Relaxed point defects in Zn2SiO4 (Pnma)

Each is one defect in a periodic cell, named by the atoms that it adds and removes. Nearby atoms may have rearranged, and its site needn't be the most stable one. Unless it was free, the lattice is the bulk crystal's, which may come from another functional.

V in place of one Zn atom (O64Si16VZn31, charge +2, atomic moments summing to 0.9 μB), loosely relaxed in HSE06:
112
Lattice="0 -6.6572 -10.1281 0 6.6572 -10.1281 10.2786 -6.6572 0" pbc="T T T"
Si 9.304 -5.044 -18.617
Zn 6.773 -3.35 -18.625
O 1.228 -1.549 -18.493
O 9.206 -5.008 -17.008
Zn 3.595 -3.345 -16.857
Si 0.955 -1.627 -16.806
O 6.837 -3.004 -16.698
Zn 3.595 -0.012 -16.679
O 4.549 -1.664 -16.565
O 9.664 -8.316 -16.477
O 1.705 -2.959 -16.306
O 1.668 -0.279 -16.266
Zn 8.665 -6.657 -16.06
Zn 8.695 -3.331 -16.072
Si 6.114 -1.674 -16.094
O 4.006 -5.002 -15.936
O 6.271 -1.675 -14.477
Si 4.2 -4.988 -14.322
Zn 1.6 -3.326 -14.346
Zn 1.579 0.051 -14.282
O 8.629 -6.315 -14.144
O 8.601 -3.652 -14.147
O 0.622 1.712 -13.975
O 5.751 -5.002 -13.857
O 3.447 -6.304 -13.711
O 3.463 -3.654 -13.745
O 3.461 0.349 -13.734
Zn 6.722 -0.002 -13.56
Zn 6.763 -6.652 -13.541
Si 9.335 -4.973 -13.542
Zn 6.734 -3.334 -13.55
O 1.143 -1.656 -13.426
O 9.136 -4.979 -11.926
Zn 3.65 -6.663 -11.841
Zn 3.507 -3.319 -11.83
Si 0.926 -1.66 -11.809
Zn 3.537 -0.01 -11.798
Si 0.916 4.963 -11.722
O 6.803 -9.655 -11.611
O 6.795 -6.984 -11.603
O 6.784 -3.015 -11.614
O 6.766 -0.353 -11.621
O 4.512 -8.319 -11.407
O 9.646 -8.311 -11.367
O 4.486 -1.686 -11.446
O 9.652 -1.656 -11.282
O 1.632 -3.016 -11.212
O 1.672 -0.351 -11.192
Zn 8.677 -9.974 -11.055
Zn 8.599 0.001 -11.051
O 1.695 3.675 -11.142
Si 6.094 -8.325 -11.004
O 1.675 -7.03 -10.951
Zn 8.673 -6.649 -11.017
Zn 8.63 -3.339 -10.996
Si 6.052 -1.689 -11.017
O 3.998 1.657 -10.875
O 3.904 -5.008 -10.843
O 6.297 -8.337 -9.389
O 6.256 -1.7 -9.399
Zn 1.622 -3.239 -9.296
Zn 1.6 0.003 -9.266
Si 4.22 1.652 -9.262
Zn 1.66 3.226 -9.259
V 1.625 -6.652 -9.189
Si 4.163 -4.961 -9.249
O 8.679 -10.355 -9.113
O 8.608 -6.319 -9.084
O 8.589 -3.664 -9.066
O 8.623 0.281 -9.091
O 0.661 -5.14 -8.962
O 0.612 1.665 -8.907
O 5.689 -5.048 -8.771
O 5.785 1.648 -8.829
O 3.465 0.341 -8.662
O 3.503 2.999 -8.661
O 3.307 -6.3 -8.633
O 3.41 -3.682 -8.618
Zn 6.775 -6.681 -8.469
Si 9.323 -4.992 -8.471
Zn 6.724 -3.357 -8.459
Zn 6.718 -0.041 -8.484
O 1.12 -1.662 -8.329
O 9.139 -4.99 -6.856
Zn 3.529 -3.288 -6.678
Si 0.934 -1.654 -6.707
Zn 3.538 -0.002 -6.736
O 6.827 -0.338 -6.555
O 6.823 -6.987 -6.544
O 6.804 -3 -6.54
O 4.527 -1.65 -6.399
O 9.656 -8.316 -6.262
O 1.663 -2.979 -6.098
O 1.671 -0.324 -6.128
Zn 8.682 -6.652 -5.929
Zn 8.662 -3.33 -5.94
Si 6.087 -1.66 -5.949
O 4.012 -4.963 -5.795
O 6.282 -1.652 -4.333
Si 4.198 -4.968 -4.17
Zn 1.601 -3.28 -4.162
Zn 1.59 0.039 -4.22
O 8.601 -6.319 -4
O 8.61 -3.648 -4.007
O 0.615 1.685 -3.871
O 5.755 -4.983 -3.729
O 3.465 -3.637 -3.583
Si 9.332 -4.985 -3.421
Zn 6.74 -3.322 -3.421
O 1.202 -1.584 -3.175
O 9.165 -5.003 -1.796
Zn 3.57 -3.336 -1.659

V in place of one Zn atom (O64Si16VZn31, charge +1, atomic moments summing to 1.9 μB), loosely relaxed in HSE06:
112
Lattice="0 -6.6572 -10.1281 0 6.6572 -10.1281 10.2786 -6.6572 0" pbc="T T T"
Si 9.315 -4.993 -18.61
Zn 6.739 -3.336 -18.609
O 1.174 -1.622 -18.472
O 9.155 -4.994 -16.998
Zn 3.566 -3.338 -16.853
Si 0.951 -1.659 -16.829
O 6.821 -2.998 -16.681
O 4.532 -1.665 -16.541
O 9.665 -8.321 -16.432
O 1.693 -2.982 -16.266
O 1.669 -0.308 -16.275
Zn 8.678 -6.66 -16.064
Zn 8.682 -3.323 -16.065
Si 6.095 -1.668 -16.083
O 4.005 -4.998 -15.929
O 6.274 -1.669 -14.466
Si 4.198 -4.992 -14.313
Zn 1.6 -3.331 -14.326
Zn 1.59 0.021 -14.315
O 8.616 -6.319 -14.14
O 8.604 -3.656 -14.138
O 0.621 1.683 -13.988
O 5.754 -4.998 -13.858
O 3.454 -6.315 -13.713
O 3.464 -3.661 -13.726
O 3.462 0.339 -13.729
Zn 6.752 -6.654 -13.539
Si 9.336 -4.983 -13.544
Zn 6.737 -3.333 -13.542
Zn 6.728 0.001 -13.548
O 1.142 -1.66 -13.409
O 9.141 -4.986 -11.927
Zn 3.589 -6.668 -11.817
Zn 3.523 -3.322 -11.804
Si 0.935 -1.662 -11.792
Zn 3.538 -0.008 -11.796
Si 0.942 4.968 -11.755
O 6.808 -9.653 -11.61
O 6.803 -6.988 -11.605
O 6.804 -3.004 -11.609
O 6.793 -0.344 -11.613
O 4.515 -8.326 -11.437
O 9.653 -8.315 -11.351
O 4.507 -1.676 -11.449
O 9.67 -1.655 -11.299
O 1.653 -3.004 -11.193
O 1.674 -0.343 -11.188
O 1.68 3.648 -11.172
O 1.701 -7.033 -11.078
Zn 8.675 -9.975 -11.028
Si 6.086 -8.323 -11.011
Zn 8.676 -6.653 -11.011
Zn 8.662 -3.33 -11
Si 6.071 -1.677 -11.014
Zn 8.637 0 -11.033
O 4.003 1.656 -10.869
O 3.937 -5.003 -10.847
O 6.277 -8.325 -9.393
O 6.276 -1.678 -9.397
Zn 1.607 -3.277 -9.265
Zn 1.599 0.009 -9.261
Si 4.207 1.656 -9.254
Zn 1.624 3.289 -9.252
V 1.601 -6.635 -9.229
Si 4.181 -4.973 -9.242
O 8.62 -10.323 -9.091
O 8.607 -6.319 -9.079
O 8.598 -3.661 -9.07
O 8.636 0.319 -9.086
O 0.634 -5.027 -8.919
O 0.616 1.67 -8.915
O 5.727 -5.018 -8.79
O 5.771 1.652 -8.815
O 3.464 0.335 -8.658
O 3.482 2.994 -8.658
O 3.387 -6.303 -8.641
O 3.441 -3.664 -8.636
Zn 6.76 -6.668 -8.471
Si 9.331 -4.991 -8.476
Zn 6.733 -3.344 -8.466
Zn 6.743 -0.016 -8.481
O 1.124 -1.655 -8.329
O 9.139 -4.991 -6.86
Zn 3.572 -6.663 -6.656
Zn 3.537 -3.305 -6.699
Si 0.937 -1.655 -6.709
Zn 3.541 -0.002 -6.729
O 6.827 -0.339 -6.553
O 6.815 -6.989 -6.542
O 6.81 -2.999 -6.541
O 4.528 -1.656 -6.396
O 9.658 -8.316 -6.262
O 1.669 -2.985 -6.115
O 1.675 -0.327 -6.123
Si 6.089 -1.662 -5.95
Zn 8.678 -6.653 -5.932
Zn 8.673 -3.327 -5.939
O 4.006 -4.981 -5.801
O 6.282 -1.658 -4.333
Si 4.196 -4.983 -4.18
Zn 1.6 -3.311 -4.183
Zn 1.594 0.017 -4.206
O 8.602 -6.321 -4.001
O 8.608 -3.656 -4.007
O 0.618 1.671 -3.858
O 5.755 -4.989 -3.737
O 3.464 -3.653 -3.59
Si 9.334 -4.989 -3.416
Zn 6.738 -3.327 -3.416
O 1.168 -1.633 -3.228
O 9.156 -4.995 -1.794
Zn 3.554 -3.339 -1.661

V in place of one Zn atom (O64Si16VZn31, atomic moments summing to 2.7 μB), loosely relaxed in HSE06:
112
Lattice="0 -6.6572 -10.1281 0 6.6572 -10.1281 10.2786 -6.6572 0" pbc="T T T"
O 8.7 -6.285 -19.208
Zn 6.675 -3.315 -18.587
O 1.161 -1.815 -18.45
O 9.105 -4.962 -16.992
Zn 3.538 -3.345 -16.849
Si 0.949 -1.739 -16.845
O 6.797 -2.992 -16.656
O 4.509 -1.67 -16.513
O 9.665 -8.347 -16.402
O 1.654 -0.359 -16.313
O 1.69 -3.029 -16.195
Zn 8.708 -6.661 -16.081
Zn 8.665 -3.304 -16.052
Si 6.069 -1.662 -16.064
O 4.015 -5.004 -15.92
O 6.266 -1.663 -14.447
Zn 1.595 0.003 -14.368
Si 4.2 -5.001 -14.301
Zn 1.609 -3.344 -14.275
O 8.608 -6.323 -14.151
O 8.603 -3.66 -14.128
O 0.617 1.662 -14.011
O 5.763 -5 -13.863
O 3.461 -6.318 -13.693
O 3.485 -3.659 -13.714
O 3.458 0.327 -13.741
Si 9.337 -4.995 -13.551
Zn 6.748 -6.659 -13.538
Zn 6.735 -3.335 -13.532
Zn 6.734 0.006 -13.533
O 1.132 -1.646 -13.418
O 9.145 -5.004 -11.933
Zn 3.507 -6.66 -11.753
Zn 3.566 -3.32 -11.789
Si 0.946 -1.644 -11.8
Zn 3.546 -0.004 -11.808
O 6.803 -9.645 -11.61
O 6.81 -6.992 -11.606
O 6.82 -2.993 -11.605
O 6.831 -0.329 -11.602
O 4.51 -8.323 -11.47
O 4.537 -1.654 -11.446
O 9.666 -8.313 -11.344
O 9.662 -1.68 -11.323
O 1.697 -2.966 -11.215
O 1.68 -0.317 -11.206
O 1.662 3.607 -11.219
O 1.671 -7.04 -11.146
Zn 8.667 -9.964 -11.005
Si 6.067 -8.317 -11.016
Zn 8.673 -6.66 -10.998
Zn 8.681 -3.342 -11.001
Si 6.101 -1.66 -11.008
Zn 8.698 -0.001 -11.018
O 4.006 -4.984 -10.864
O 4.02 1.653 -10.873
O 6.237 -8.311 -9.395
O 6.317 -1.658 -9.394
Zn 1.657 -3.226 -9.278
Zn 1.613 0.012 -9.274
Si 4.221 1.635 -9.256
Zn 1.632 3.257 -9.292
Si 4.182 -4.982 -9.245
O 8.524 -10.273 -9.073
V 1.445 -6.613 -9.148
O 8.587 -6.334 -9.068
O 8.597 -3.679 -9.074
O 0.603 -4.782 -8.89
O 0.607 1.637 -8.93
O 5.746 -4.996 -8.802
O 5.783 1.635 -8.813
O 3.497 -3.62 -8.665
O 3.479 0.313 -8.661
O 3.496 2.964 -8.653
O 3.424 -6.288 -8.646
Si 9.324 -11.551 -8.476
Zn 6.722 -6.657 -8.467
Si 9.328 -5.008 -8.479
Zn 6.735 -3.341 -8.473
Zn 6.811 0.002 -8.483
O 1.136 -1.615 -8.321
O 9.138 -5.003 -6.861
Zn 3.544 -6.667 -6.737
Zn 3.545 -3.318 -6.727
Si 0.947 -1.645 -6.705
Zn 3.541 -0.004 -6.722
O 6.846 -0.348 -6.557
O 6.802 -6.991 -6.531
O 6.81 -3.007 -6.542
O 4.532 -1.659 -6.395
O 9.664 -8.311 -6.258
O 1.683 -2.977 -6.124
O 1.68 -0.322 -6.101
Si 6.095 -1.665 -5.958
Zn 8.669 -6.658 -5.93
Zn 8.672 -3.34 -5.938
O 3.993 -4.995 -5.813
O 6.287 -1.662 -4.34
Si 4.191 -4.996 -4.197
Zn 1.599 -3.328 -4.197
Zn 1.6 -0.001 -4.171
O 8.599 -6.32 -3.997
O 8.599 -3.663 -4.005
O 0.616 1.66 -3.838
O 5.752 -4.995 -3.748
O 3.464 -3.668 -3.599
Si 9.332 -4.989 -3.405
Zn 6.73 -3.329 -3.411
O 1.13 -1.672 -3.264
O 9.137 -4.978 -1.788
Zn 3.544 -3.335 -1.666
Si 0.948 -1.692 -1.643
